Relaxed surfaces of Ag2SrGeS4 (Ama2)

Miller indices refer to the conventional cell with roughly a = 10.2 Å, b = 10.3 Å, c = 6.8 Å. A slab's termination, or an adsorbate's site, needn't be the most stable one. Unless it was free, the lattice is the bulk crystal's, which may come from another functional.

A (001) slab (12 Ag, 6 Ge, 24 S and 6 Sr atoms), relaxed in r2SCAN with the first 16 atoms held:
48
Lattice="10.1226 0 0 0 10.2633 0 0 0 25.0091" pbc="T T F"
S 2.198 0.746 11.16
S 2.198 4.386 11.16
S 7.925 5.877 11.16
S 7.925 9.517 11.16
Sr 5.061 0 12.401
Ge 2.207 2.566 12.439
Sr 5.061 5.132 12.401
Ge 7.916 7.697 12.439
Ag 8.991 1.072 12.537
Ag 8.991 4.06 12.537
Ag 1.131 6.203 12.537
Ag 1.131 9.192 12.537
S 4.069 2.566 13.625
S 6.054 7.697 13.625
S 0.481 2.566 13.849
S 9.641 7.697 13.849
S 7.52 0.695 7.572
S 7.52 4.437 7.572
S 2.603 5.826 7.572
S 2.603 9.569 7.572
Ge 7.344 2.566 8.748
Ge 2.778 7.697 8.748
Ag 3.922 0.906 8.875
Ag 3.922 4.226 8.875
Ag 6.2 6.038 8.875
Ag 6.2 9.357 8.875
Sr 0 0 9.085
Sr 0 5.132 9.085
S 5.402 2.566 9.951
S 4.72 7.697 9.951
S 9.094 2.566 10.161
S 1.028 7.697 10.161
S 7.287 0.708 14.788
S 7.287 4.424 14.788
S 2.836 5.84 14.788
S 2.836 9.555 14.788
Sr 0 0 15.787
Sr 0 5.132 15.787
Ag 4.082 1.032 15.998
Ag 4.082 4.099 15.998
Ag 6.041 6.164 15.998
Ag 6.041 9.231 15.998
Ge 7.281 2.566 16.099
Ge 2.841 7.697 16.099
S 9.18 2.566 17.189
S 0.943 7.697 17.189
S 5.433 2.566 17.364
S 4.689 7.697 17.364

A (110) slab (12 Ag, 6 Ge, 24 S and 6 Sr atoms), relaxed in r2SCAN with the first 16 atoms held:
48
Lattice="6.9201 0 0 0 14.4153 0 0 0 25.7231" pbc="T T F"
S 1.909 6.394 11.347
Ag 3.286 11.092 11.303
S 4.598 8.895 11.403
S 4.374 1.329 11.766
S 1.909 13.135 11.82
Ge 3.188 7.684 12.631
Ag 6.746 5.41 12.809
Ag 6.746 2.295 12.914
Sr 3.15 3.853 12.862
Sr 6.61 11.06 12.862
Ge 3.188 0.021 13.092
S 1.909 8.986 13.903
S 4.374 6.376 13.957
S 4.598 13.225 14.321
S 1.909 1.311 14.376
Ag 3.286 11.029 14.42
S 5.494 9.858 7.647
S 1.1 12.769 7.733
Ag 6.639 0.275 7.929
S 5.22 2.163 8.137
S 0.846 4.913 8.08
Ag 3.322 9.996 8.706
Ge 6.72 11.296 8.803
Ge 6.545 3.537 9.297
Sr 3.155 0.12 9.394
Ag 2.948 4.803 9.415
Sr 6.564 7.426 9.47
S 1.194 9.958 9.966
S 5.414 12.44 10.256
S 1.063 2.412 10.635
S 5.196 4.832 10.576
Ag 6.71 0.14 10.911
Ag 6.71 7.565 14.812
S 5.196 2.873 15.147
S 1.063 5.294 15.088
S 5.414 9.681 15.467
S 1.194 12.162 15.757
Sr 6.564 0.279 16.253
Ag 2.948 2.902 16.308
Sr 3.155 7.586 16.329
Ge 6.545 4.168 16.427
Ge 6.72 10.824 16.92
Ag 3.322 12.125 17.017
S 0.846 2.792 17.643
S 5.22 5.542 17.586
Ag 6.639 7.43 17.794
S 1.1 9.351 17.99
S 5.494 12.262 18.076

A (111) slab (24 Ag, 12 Ge, 48 S and 12 Sr atoms), relaxed in r2SCAN with the first 44 atoms held:
96
Lattice="12.2619 0 0 -3.9054 11.7461 0 0 0 30.5097" pbc="T T F"
S 1.04 10.885 12.251
S 7.171 10.885 12.251
Sr 1.778 7.703 12.692
Sr 7.908 7.703 12.692
Ag 2.873 0.528 12.827
Ag 9.004 0.528 12.827
Ag 4.741 3.022 12.753
Ag 10.872 3.022 12.753
S 1.216 2.377 13.243
S 7.347 2.377 13.243
S -1.286 8.067 13.571
S 4.845 8.067 13.571
Ag -1.39 5.633 14.207
Ag 4.741 5.633 14.207
S 1.216 5.557 15.014
S 7.347 5.557 15.014
Ge 1.93 3.451 15.056
Ge 8.061 3.451 15.056
Sr 5.683 0.441 15.187
Sr 11.814 0.441 15.187
S 4.15 3.358 15.222
S 10.281 3.358 15.222
S 1.649 9.181 15.312
S 7.78 9.181 15.312
S -1.286 11.247 15.342
S 4.845 11.247 15.342
Ge -0.557 9.146 15.375
Ge 5.574 9.146 15.375
Ag 2.873 6.885 16.365
Ag 9.004 6.885 16.365
S 1.062 2.464 16.829
S 7.193 2.464 16.829
S -1.186 8.106 17.243
S 4.945 8.106 17.243
Ag 2.516 0.244 17.745
Ag 8.646 0.244 17.745
Sr -0.448 4.925 17.683
Sr 5.683 4.925 17.683
Ag 2.873 9.496 17.818
Ag 9.004 9.496 17.818
S 1.216 11.344 18.235
S 7.347 11.344 18.235
S 2.619 5.289 18.563
S 8.75 5.289 18.563
S 3.169 5.403 8.141
S 9.721 5.082 8.204
Sr -2.108 10.315 8.23
Ag 7.537 5.926 8.465
S 0.76 10.802 8.498
S 7.243 10.885 8.484
Ag 4.456 3.509 8.606
Ag 0.807 8.508 9.314
Ag 6.667 8.688 9.339
Ge 3.899 6.332 10.015
Ge -1.954 6.166 10.056
S -2.751 8.279 10.131
S 3.263 8.416 10.131
S 7.825 0.101 10.153
S 0.23 6.302 10.238
S 1.654 0.464 10.315
S 10.934 2.28 10.342
Sr 8.052 3.063 10.32
Sr 1.465 3.518 10.327
S 6.133 6.475 10.27
Ge 1.744 11.739 10.273
Ge 11.701 0.197 10.364
S 5.047 2.158 10.402
Ag -1.047 9.626 11.444
Ag 4.964 9.762 11.436
S 3.3 5.203 11.843
S 9.397 5.225 11.851
Ag 2.826 2.777 18.995
Ag 8.482 2.848 19.071
S 5.25 2.847 19.938
S -0.812 2.834 20.035
Ge 11.975 0.641 20.071
Ge 5.765 0.712 20.086
Sr 5.833 9.366 20.052
Sr -0.626 9.572 20.055
S 8.009 0.527 20.198
S 1.924 0.58 20.171
S 5.621 6.397 20.341
S -0.725 6.611 20.255
S 2.766 8.313 20.276
Ge 3.448 6.183 20.443
S 8.696 8.493 20.414
Ge 9.328 6.384 20.45
Ag 1.243 3.543 21.199
Ag 6.82 4.244 21.178
S 7.142 11.526 21.859
Ag 0.721 6.149 22.048
Ag 2.211 9.777 21.997
S 0.913 11.731 21.957
Sr 9.523 2.259 22.093
S 8.816 5.143 22.237
S 2.855 5.08 22.31

A (100) slab (16 Ag, 8 Ge, 32 S and 8 Sr atoms), relaxed in r2SCAN:
64
Lattice="6.9201 0 0 0 10.1226 0 0 0 35.9266" pbc="T T F"
Sr 2.941 0.052 8.306
S 5.134 2.01 8.404
S 1.935 7.35 8.37
Ag 3.209 3.311 9.228
Ag 6.7 7.931 9.351
S 0.924 4 9.903
Ge 6.56 2.22 10.131
Ge 3.166 7.152 10.213
S 4.586 8.899 10.204
S 4.528 5.435 10.34
S 1.067 0.511 10.434
S 5.393 2.278 12.046
Ag 3.255 4.034 11.969
Ag 6.823 9.074 11.987
S 1.923 7.311 12.06
Sr 6.68 5.094 12.67
Sr 3.229 0.057 12.804
S 1.885 2.864 13.624
S 5.346 7.944 13.629
Ag 6.716 1.199 13.925
Ag 3.275 6.263 13.943
S 0.912 6.047 15.347
S 4.394 1.01 15.385
Ge 3.213 2.879 15.415
S 4.631 4.59 15.386
Ge 6.674 7.923 15.416
S 1.168 9.645 15.38
Ag 6.813 1.119 16.892
Ag 3.337 6.163 16.896
S 1.955 2.869 17.248
S 5.423 7.927 17.255
Sr 3.198 0 17.973
Sr 6.658 5.061 17.954
S 5.415 2.192 18.678
S 1.963 7.257 18.671
Ag 3.353 3.942 19.035
Ag 6.797 9.021 19.031
S 1.171 0.471 20.54
Ge 6.673 2.182 20.511
S 0.933 4.051 20.542
S 4.628 5.539 20.546
Ge 3.214 7.261 20.511
S 4.372 9.137 20.58
Ag 3.256 3.862 22.002
Ag 6.735 8.921 21.984
S 5.345 2.198 22.303
S 1.886 7.24 22.297
Sr 6.689 5.004 23.123
Sr 3.22 10.089 23.257
S 1.933 2.783 23.881
Ag 3.363 6.11 23.939
S 5.383 7.873 23.867
Ag 6.715 1.027 23.958
S 4.527 4.55 25.492
S 1.068 9.749 25.586
S 1.126 6.285 25.722
Ge 6.626 8.032 25.713
Ge 3.099 2.841 25.795
S 4.384 1.061 26.024
Ag 3.24 7.253 26.576
Ag 6.669 1.75 26.698
S 1.674 3.051 27.523
Sr 6.401 5.009 27.621
S 5.395 7.834 27.557
